Relaxed structures: P-4m2 AlInAs2(001) [zincblende (100)] on F-43m ZnS(100)

8 cells of AlInAs2(001) on 10 of ZnS(100), with [110] along [02-1]; the film is strained by +2.6% and +2.6% in the plane and −2.9% along its normal. The learned potential PET-MAD placed the film on the substrate, for up to three pairs of terminations. DFT then relaxed up to 6 Å on each side of the interface, with the rest of the substrate held and the rest of the film rigid, and the same atoms of each slab alone.

The interface (32 Al, 64 As, 32 In, 70 S and 70 Zn atoms), relaxed in r2SCAN+rVV10:
268
Lattice="-3.7975 11.3925 0 -11.3925 -3.7975 0 0 0 53.76" pbc="T T F"
Zn -9.499 -1.897 7.011
Zn -5.702 1.901 7.011
Zn -9.499 5.698 7.011
Zn -1.904 5.698 7.011
Zn -5.702 9.496 7.011
S -11.607 -1.897 7.212
S -7.39 -1.896 7.208
S -11.188 1.901 7.208
S -7.809 1.901 7.212
S -3.593 1.901 7.208
S -11.607 5.699 7.212
S -7.39 5.699 7.208
S -4.012 5.698 7.212
S -7.809 9.496 7.212
S -3.593 9.496 7.208
Zn -11.395 0.003 8.598
Zn -7.597 0.001 8.598
Zn -3.8 0.003 8.598
Zn -0.002 0.001 8.598
Zn -11.394 3.799 8.598
Zn -7.597 3.801 8.598
Zn -3.799 3.799 8.598
Zn -11.395 7.598 8.598
Zn -7.597 7.596 8.598
Zn -3.8 7.598 8.598
S -9.496 -0.014 9.949
S -1.901 -0.015 9.949
S -13.294 3.783 9.949
S -5.699 3.783 9.949
S -9.496 7.58 9.949
S -5.698 0.018 9.95
S -9.496 3.815 9.95
S -1.901 3.815 9.95
S -13.293 7.613 9.95
S -5.698 7.613 9.95
Zn -9.493 -1.897 11.31
Zn -5.696 -1.899 11.289
Zn -9.493 1.899 11.289
Zn -5.696 1.901 11.31
Zn -1.898 1.899 11.289
Zn -13.291 5.696 11.289
Zn -9.493 5.698 11.31
Zn -5.696 5.696 11.289
Zn -1.898 5.698 11.31
Zn -5.696 9.496 11.31
S -11.393 -1.899 12.632
S -7.595 -1.899 12.632
S -11.393 1.899 12.632
S -7.595 1.899 12.632
S -3.797 1.899 12.632
S -11.393 5.696 12.632
S -7.595 5.696 12.632
S -3.797 5.696 12.632
S -7.595 9.494 12.632
S -3.797 9.494 12.632
Zn -11.393 0 13.975
Zn -7.595 0 13.975
Zn -3.797 0 13.975
Zn 0 0 13.975
Zn -11.393 3.798 13.975
Zn -7.595 3.798 13.975
Zn -3.797 3.797 13.975
Zn -11.393 7.595 13.975
Zn -7.595 7.595 13.975
Zn -3.797 7.595 13.975
S -9.494 0 15.318
S -5.696 0 15.318
S -1.899 0 15.318
S -13.291 3.797 15.318
S -9.494 3.798 15.318
S -5.696 3.797 15.318
S -1.899 3.797 15.318
S -13.291 7.595 15.318
S -9.494 7.595 15.318
S -5.696 7.595 15.318
Zn -9.494 -1.899 16.66
Zn -5.696 -1.899 16.66
Zn -9.494 1.899 16.66
Zn -5.696 1.899 16.66
Zn -1.899 1.899 16.66
Zn -13.291 5.696 16.66
Zn -9.494 5.696 16.66
Zn -5.696 5.696 16.66
Zn -1.899 5.696 16.66
Zn -5.696 9.494 16.66
S -11.393 -1.899 18.003
S -7.595 -1.899 18.003
S -11.393 1.899 18.003
S -7.595 1.899 18.003
S -3.797 1.899 18.003
S -11.393 5.696 18.003
S -7.595 5.696 18.003
S -3.797 5.696 18.003
S -7.595 9.494 18.003
S -3.797 9.494 18.003
Zn -11.375 -3.788 19.349
Zn -11.393 0.001 19.317
Zn -11.371 3.805 19.34
Zn -7.597 3.796 19.329
Zn -7.595 7.59 19.344
Zn -3.842 7.582 19.312
Zn -7.588 -0.004 19.355
Zn -3.757 0.013 19.357
Zn -3.832 3.788 19.355
Zn -11.402 7.596 19.378
S -9.516 0.08 20.646
S -13.321 3.798 20.586
S -1.894 3.763 20.627
S -5.669 0.04 20.678
S -1.857 -0.026 20.729
S -5.739 3.739 20.689
S -9.471 3.856 20.679
S -5.707 7.477 20.686
S -9.472 7.617 20.769
S -13.301 7.654 20.777
Zn -1.907 5.706 21.929
Zn -1.776 1.935 22.024
Zn -13.464 5.618 21.967
Zn -5.526 9.376 21.967
Zn -5.621 -1.789 22.067
Zn -9.586 -1.692 22.103
Zn -5.938 1.891 22.11
Zn -9.543 1.953 22.055
Zn -5.629 5.576 22.089
Zn -9.312 5.676 22.081
Zn -11.464 7.731 23.191
S -7.561 -1.56 23.339
S -3.857 1.786 23.298
S -11.465 2.255 23.283
S -3.71 5.282 23.293
S -11.436 5.586 23.276
S -7.388 9.377 23.391
S -11.43 -1.825 23.544
S -7.77 1.849 23.493
S -3.784 9.346 23.475
S -7.519 5.656 23.598
Zn -11.826 0.289 24.205
Zn -2.925 -0.094 24.346
Zn -3.814 7.24 24.309
Zn -7.993 3.692 24.85
In -6.99 7.559 25.3
In -4.471 2.084 25.703
In -12.038 5.601 25.817
As -14.17 6.803 26.543
As -4.671 6.845 26.545
In -10.184 -0.211 26.645
As -2.525 0.615 26.641
As -12.471 0.897 26.581
As -9.9 4.445 26.596
As -7.922 -1.206 26.669
As -8.866 8.553 26.719
As -6.594 2.97 26.751
Al -11.221 2.788 27.938
Al -5.435 4.82 27.929
Al -3.621 8.663 27.914
Al -9.149 -2.993 28.016
Al -3.702 -1.177 27.987
Al -7.359 0.829 28.02
Al -1.715 2.687 27.962
Al -9.235 6.502 28.007
As -13.137 3.738 29.236
As -11.153 -1.999 29.263
As -5.474 -0.067 29.333
As -9.315 1.808 29.269
As -3.592 3.715 29.254
As -7.333 5.609 29.317
As -5.525 9.438 29.312
As -11.116 7.439 29.356
In -6.441 -1.982 30.851
In -10.239 -0.083 30.851
In -0.745 -0.083 30.851
In -4.542 1.816 30.851
In -8.34 3.715 30.851
In -12.137 5.613 30.851
In -2.643 5.613 30.851
In -6.441 7.512 30.851
As -8.341 -1.033 32.409
As -12.139 0.865 32.409
As -2.645 0.865 32.409
As -6.442 2.764 32.409
As -10.24 4.663 32.409
As -14.038 6.562 32.409
As -4.544 6.562 32.409
As -8.341 8.46 32.409
Al -9.29 -2.932 33.716
Al -3.593 -1.034 33.716
Al -7.391 0.865 33.716
Al -11.188 2.764 33.716
Al -1.695 2.764 33.716
Al -5.492 4.663 33.716
Al -9.29 6.561 33.716
Al -3.593 8.46 33.716
As -11.189 -1.982 35.024
As -5.492 -0.083 35.024
As -9.29 1.815 35.024
As -13.087 3.714 35.024
As -3.594 3.714 35.024
As -7.391 5.613 35.024
As -11.189 7.512 35.024
As -5.492 9.41 35.024
In -6.441 -1.982 36.581
In -10.239 -0.083 36.581
In -0.745 -0.083 36.581
In -4.542 1.816 36.581
In -8.34 3.715 36.581
In -12.137 5.613 36.581
In -2.643 5.613 36.581
In -6.441 7.512 36.581
As -8.341 -1.033 38.139
As -12.139 0.865 38.139
As -2.645 0.865 38.139
As -6.442 2.764 38.139
As -10.24 4.663 38.139
As -14.038 6.562 38.139
As -4.544 6.562 38.139
As -8.341 8.46 38.139
Al -9.29 -2.932 39.446
Al -3.593 -1.034 39.446
Al -7.391 0.865 39.446
Al -11.188 2.764 39.446
Al -1.695 2.764 39.446
Al -5.492 4.663 39.446
Al -9.29 6.561 39.446
Al -3.593 8.46 39.446
As -11.189 -1.982 40.753
As -5.492 -0.083 40.753
As -9.29 1.815 40.753
As -13.087 3.714 40.753
As -3.594 3.714 40.753
As -7.391 5.613 40.753
As -11.189 7.512 40.753
As -5.492 9.41 40.753
In -6.441 -1.982 42.311
In -10.239 -0.083 42.311
In -0.745 -0.083 42.311
In -4.542 1.816 42.311
In -8.34 3.715 42.311
In -12.137 5.613 42.311
In -2.643 5.613 42.311
In -6.441 7.512 42.311
As -8.327 -1.04 43.869
As -12.151 0.872 43.869
As -2.631 0.859 43.869
As -6.455 2.77 43.869
As -10.226 4.657 43.869
As -14.05 6.568 43.869
As -4.529 6.555 43.869
As -8.354 8.467 43.869
Al -9.293 -2.931 45.2
Al -3.597 -1.032 45.2
Al -7.394 0.867 45.201
Al -11.192 2.766 45.2
Al -1.697 2.766 45.201
Al -5.496 4.664 45.2
Al -9.292 6.564 45.201
Al -3.596 8.463 45.201
As -11.03 -1.661 46.593
As -5.334 0.238 46.593
As -9.448 1.508 46.588
As -3.752 3.406 46.588
As -12.929 4.035 46.593
As -7.233 5.934 46.593
As -11.347 7.204 46.588
As -5.65 9.103 46.588
In -6.44 -1.976 46.761
In -0.744 -0.078 46.761
In -8.339 3.72 46.761
In -2.642 5.619 46.761

The strained slab of P-4m2 AlInAs2(001) [zincblende (100)] alone (32 Al, 64 As and 32 In atoms), relaxed in r2SCAN+rVV10:
128
Lattice="-3.7975 11.3925 0 -11.3925 -3.7975 0 0 0 33.6" pbc="T T F"
In -10.244 -0.084 6.549
In -4.547 1.814 6.549
In -12.143 5.612 6.548
In -6.446 7.511 6.548
As -8.035 -1.187 6.79
As -2.339 0.712 6.79
As -12.451 1.02 6.791
As -6.755 2.919 6.791
As -9.934 4.51 6.789
As -4.238 6.408 6.789
As -14.35 6.717 6.79
As -8.653 8.616 6.791
Al -9.294 -2.931 8.185
Al -3.597 -1.033 8.185
Al -7.395 0.867 8.185
Al -11.192 2.765 8.185
Al -1.699 2.765 8.185
Al -5.496 4.664 8.185
Al -9.294 6.563 8.185
Al -3.598 8.462 8.185
As -11.189 -1.974 9.516
As -5.493 -0.075 9.515
As -9.298 1.808 9.516
As -13.088 3.722 9.516
As -3.601 3.707 9.516
As -7.391 5.621 9.516
As -11.197 7.504 9.516
As -5.5 9.403 9.516
In -6.448 -1.981 11.07
In -10.245 -0.082 11.07
In -0.751 -0.082 11.07
In -4.549 1.816 11.07
In -8.346 3.715 11.07
In -12.144 5.614 11.07
In -2.65 5.614 11.07
In -6.448 7.513 11.07
As -8.348 -1.033 12.628
As -12.145 0.866 12.628
As -2.652 0.866 12.628
As -6.449 2.765 12.628
As -10.247 4.664 12.628
As -14.044 6.562 12.628
As -4.55 6.562 12.628
As -8.348 8.461 12.628
Al -9.296 -2.932 13.935
Al -3.6 -1.033 13.935
Al -7.397 0.866 13.935
Al -11.195 2.764 13.935
Al -1.701 2.765 13.935
Al -5.499 4.663 13.935
Al -9.296 6.562 13.935
Al -3.6 8.461 13.935
As -11.195 -1.982 15.243
As -5.499 -0.083 15.243
As -9.296 1.816 15.243
As -13.094 3.715 15.243
As -3.6 3.715 15.243
As -7.398 5.613 15.243
As -11.195 7.512 15.243
As -5.499 9.411 15.243
In -6.448 -1.981 16.8
In -10.245 -0.082 16.8
In -0.751 -0.082 16.8
In -4.549 1.816 16.8
In -8.346 3.715 16.8
In -12.144 5.614 16.8
In -2.65 5.614 16.8
In -6.448 7.513 16.8
As -8.348 -1.033 18.358
As -12.145 0.866 18.358
As -2.652 0.866 18.358
As -6.449 2.765 18.358
As -10.247 4.664 18.358
As -14.044 6.562 18.358
As -4.55 6.562 18.358
As -8.348 8.461 18.358
Al -9.296 -2.932 19.665
Al -3.6 -1.033 19.665
Al -7.397 0.866 19.665
Al -11.195 2.764 19.665
Al -1.701 2.765 19.665
Al -5.499 4.663 19.665
Al -9.296 6.562 19.665
Al -3.6 8.461 19.665
As -11.195 -1.982 20.972
As -5.499 -0.083 20.972
As -9.296 1.816 20.972
As -13.094 3.715 20.972
As -3.6 3.715 20.972
As -7.398 5.613 20.972
As -11.195 7.512 20.972
As -5.499 9.411 20.972
In -6.448 -1.981 22.53
In -10.245 -0.082 22.53
In -0.751 -0.082 22.53
In -4.549 1.816 22.53
In -8.346 3.715 22.53
In -12.144 5.614 22.53
In -2.65 5.614 22.53
In -6.448 7.513 22.53
As -8.334 -1.039 24.088
As -12.158 0.872 24.088
As -2.637 0.86 24.088
As -6.462 2.771 24.088
As -10.232 4.657 24.088
As -14.057 6.569 24.088
As -4.536 6.556 24.088
As -8.36 8.467 24.088
Al -9.3 -2.93 25.419
Al -3.603 -1.031 25.419
Al -7.4 0.868 25.42
Al -11.198 2.766 25.419
Al -1.704 2.767 25.42
Al -5.502 4.665 25.419
Al -9.299 6.564 25.42
Al -3.603 8.463 25.42
As -11.037 -1.66 26.812
As -5.341 0.238 26.812
As -9.454 1.508 26.807
As -3.758 3.407 26.807
As -12.936 4.036 26.812
As -7.239 5.935 26.812
As -11.353 7.205 26.807
As -5.657 9.103 26.807
In -6.446 -1.976 26.98
In -0.75 -0.077 26.98
In -8.345 3.721 26.98
In -2.649 5.619 26.98

The interface (32 Al, 64 As, 32 In, 70 S and 70 Zn atoms), relaxed in r2SCAN+rVV10:
268
Lattice="-3.7975 11.3925 0 -11.3925 -3.7975 0 0 0 56" pbc="T T F"
S -11.397 -1.899 6.906
S -7.599 1.899 6.906
S -11.397 5.696 6.906
S -3.802 5.696 6.906
S -7.599 9.494 6.906
Zn -11.396 -3.345 8.516
Zn -11.395 -0.449 8.514
Zn -3.8 -0.449 8.514
Zn -7.599 0.452 8.516
Zn -7.597 3.349 8.514
Zn -11.396 4.25 8.516
Zn -3.801 4.25 8.516
Zn -11.395 7.146 8.514
Zn -3.8 7.146 8.514
Zn -7.599 8.047 8.516
S -9.5 0.003 9.779
S -5.699 0.003 9.777
S -1.905 0.003 9.779
S -13.297 3.801 9.779
S -9.496 3.8 9.777
S -5.702 3.801 9.779
S -1.901 3.8 9.777
S -13.294 7.598 9.777
S -9.5 7.598 9.779
S -5.699 7.598 9.777
Zn -9.471 -1.896 11.132
Zn -5.725 -1.896 11.133
Zn -13.268 1.902 11.132
Zn -9.522 1.902 11.133
Zn -5.673 1.902 11.132
Zn -1.927 1.902 11.133
Zn -13.32 5.699 11.133
Zn -9.471 5.699 11.132
Zn -5.725 5.699 11.133
Zn -5.673 9.497 11.132
S -11.395 -1.899 12.459
S -7.598 -1.898 12.488
S -11.395 1.899 12.488
S -7.598 1.899 12.459
S -3.8 1.899 12.488
S -11.395 5.696 12.459
S -7.598 5.697 12.488
S -3.8 5.696 12.459
S -7.598 9.494 12.459
S -3.8 9.494 12.488
Zn -11.393 0 13.815
Zn -7.595 0 13.815
Zn -3.797 0 13.815
Zn 0 0 13.815
Zn -11.393 3.798 13.815
Zn -7.595 3.798 13.815
Zn -3.797 3.797 13.815
Zn -11.393 7.595 13.815
Zn -7.595 7.595 13.815
Zn -3.797 7.595 13.815
S -9.494 0 15.157
S -5.696 0 15.157
S -1.899 0 15.157
S -13.291 3.797 15.157
S -9.494 3.798 15.157
S -5.696 3.797 15.157
S -1.899 3.797 15.157
S -13.291 7.595 15.157
S -9.494 7.595 15.157
S -5.696 7.595 15.157
Zn -9.494 -1.899 16.5
Zn -5.696 -1.899 16.5
Zn -9.494 1.899 16.5
Zn -5.696 1.899 16.5
Zn -1.899 1.899 16.5
Zn -13.291 5.696 16.5
Zn -9.494 5.696 16.5
Zn -5.696 5.696 16.5
Zn -1.899 5.696 16.5
Zn -5.696 9.494 16.5
S -11.393 -1.899 17.842
S -7.595 -1.899 17.842
S -11.393 1.899 17.842
S -7.595 1.899 17.842
S -3.797 1.899 17.842
S -11.393 5.696 17.842
S -7.595 5.696 17.842
S -3.797 5.696 17.842
S -7.595 9.494 17.842
S -3.797 9.494 17.842
Zn -11.393 0 19.185
Zn -7.595 0 19.185
Zn -3.797 0 19.185
Zn 0 0 19.185
Zn -11.393 3.798 19.185
Zn -7.595 3.798 19.185
Zn -3.797 3.797 19.185
Zn -11.393 7.595 19.185
Zn -7.595 7.595 19.185
Zn -3.797 7.595 19.185
S -9.49 -0.033 20.527
S -5.694 0.023 20.516
S -1.899 0.002 20.529
S -13.291 3.794 20.513
S -9.486 3.761 20.515
S -5.695 3.794 20.518
S -9.493 7.596 20.51
S -5.699 7.628 20.527
S -1.899 3.8 20.563
S -13.296 7.579 20.558
Zn -5.694 -1.891 21.836
Zn -9.495 5.685 21.828
Zn -5.725 5.702 21.826
Zn -9.461 -1.902 21.908
Zn -13.301 1.944 21.886
Zn -9.468 1.851 21.854
Zn -5.699 1.918 21.865
Zn -1.867 1.869 21.881
Zn -13.291 5.649 21.902
Zn -5.703 9.526 21.907
S -7.544 -1.944 23.22
S -11.363 1.902 23.213
S -11.359 5.66 23.19
S -7.604 5.73 23.168
S -3.854 5.736 23.201
S -7.629 9.52 23.219
S -11.377 -1.934 23.28
S -7.575 1.864 23.253
S -3.795 1.881 23.252
S -3.808 9.445 23.26
Zn -11.828 -0.012 24.43
Zn -7.974 3.845 24.399
Zn -3.459 3.813 24.415
Zn -14.458 7.506 24.414
Zn -7.157 -0.082 24.483
Zn -4.213 -0.015 24.527
Zn -10.882 3.807 24.458
Zn -4.522 7.564 24.497
Zn -11.174 7.528 24.683
Zn -7.741 7.633 24.651
S -1.957 4.261 25.954
S -12.987 7.576 25.981
S -5.707 -0.128 26.143
S -9.386 3.84 26.074
S -6.013 7.635 26.069
In -9.396 6.883 26.739
In -6.949 1.264 28.306
In -1.371 3.253 28.402
As -8.243 -0.834 28.845
As -5.9 3.516 28.75
In -3.261 8.956 28.774
As -2.439 1.025 28.884
As -4.266 6.676 28.883
As -11.621 1.635 28.963
As -8.395 8.209 29.004
As -13.639 7.414 29.09
As -9.584 5.931 29.175
Al -6.24 -1.573 30.224
Al -4.205 2.263 30.236
Al -7.829 4.224 30.226
Al -6.125 7.791 30.233
Al -9.891 0.424 30.305
Al -2.261 6.06 30.318
Al -0.504 0.41 30.389
Al -11.851 6.288 30.394
As -5.183 0.337 31.544
As -10.868 -1.478 31.647
As -8.924 2.372 31.566
As -12.714 4.24 31.59
As -3.27 4.162 31.619
As -5.237 9.788 31.573
As -7.05 6.048 31.681
As -10.859 8.063 31.73
In -8.963 -2.453 33.176
In -3.267 -0.554 33.176
In -7.064 1.345 33.176
In -10.862 3.243 33.176
In -1.368 3.243 33.176
In -5.166 5.142 33.176
In -8.963 7.041 33.176
In -3.267 8.94 33.176
As -8.012 -0.554 34.733
As -11.809 1.345 34.733
As -2.316 1.345 34.733
As -6.113 3.243 34.733
As -9.911 5.142 34.733
As -13.708 7.041 34.733
As -4.215 7.041 34.733
As -8.012 8.94 34.733
Al -6.114 -1.504 36.04
Al -9.911 0.394 36.04
Al -0.418 0.394 36.04
Al -4.215 2.293 36.04
Al -8.013 4.192 36.04
Al -11.81 6.09 36.04
Al -2.316 6.09 36.04
Al -6.114 7.989 36.04
As -10.861 -1.504 37.348
As -5.165 0.395 37.348
As -8.962 2.294 37.348
As -12.76 4.193 37.348
As -3.266 4.193 37.348
As -7.064 6.091 37.348
As -10.861 7.99 37.348
As -5.165 9.889 37.348
In -8.963 -2.453 38.906
In -3.267 -0.554 38.906
In -7.064 1.345 38.906
In -10.862 3.243 38.906
In -1.368 3.243 38.906
In -5.166 5.142 38.906
In -8.963 7.041 38.906
In -3.267 8.94 38.906
As -8.012 -0.554 40.463
As -11.809 1.345 40.463
As -2.316 1.345 40.463
As -6.113 3.243 40.463
As -9.911 5.142 40.463
As -13.708 7.041 40.463
As -4.215 7.041 40.463
As -8.012 8.94 40.463
Al -6.114 -1.504 41.77
Al -9.911 0.394 41.77
Al -0.418 0.394 41.77
Al -4.215 2.293 41.77
Al -8.013 4.192 41.77
Al -11.81 6.09 41.77
Al -2.316 6.09 41.77
Al -6.114 7.989 41.77
As -10.861 -1.504 43.078
As -5.165 0.395 43.078
As -8.962 2.294 43.078
As -12.76 4.193 43.078
As -3.266 4.193 43.078
As -7.064 6.091 43.078
As -10.861 7.99 43.078
As -5.165 9.889 43.078
In -8.963 -2.453 44.635
In -3.267 -0.554 44.635
In -7.064 1.345 44.635
In -10.862 3.243 44.635
In -1.368 3.243 44.635
In -5.166 5.142 44.635
In -8.963 7.041 44.635
In -3.267 8.94 44.635
As -8.02 -0.568 46.193
As -2.324 1.331 46.193
As -11.803 1.357 46.194
As -6.107 3.256 46.194
As -9.918 5.128 46.193
As -4.222 7.027 46.193
As -13.702 7.053 46.194
As -8.006 8.952 46.194
Al -6.112 -1.501 47.524
Al -9.911 0.398 47.526
Al -0.416 0.398 47.524
Al -4.214 2.297 47.526
Al -8.011 4.195 47.524
Al -11.809 6.094 47.526
Al -2.315 6.094 47.524
Al -6.113 7.993 47.526
As -11.18 -1.342 48.917
As -5.484 0.557 48.917
As -8.651 2.143 48.913
As -2.955 4.041 48.913
As -13.079 4.354 48.917
As -7.383 6.253 48.917
As -10.55 7.839 48.913
As -4.854 9.737 48.913
In -8.967 -2.449 49.085
In -3.271 -0.551 49.085
In -10.866 3.247 49.085
In -5.17 5.146 49.085
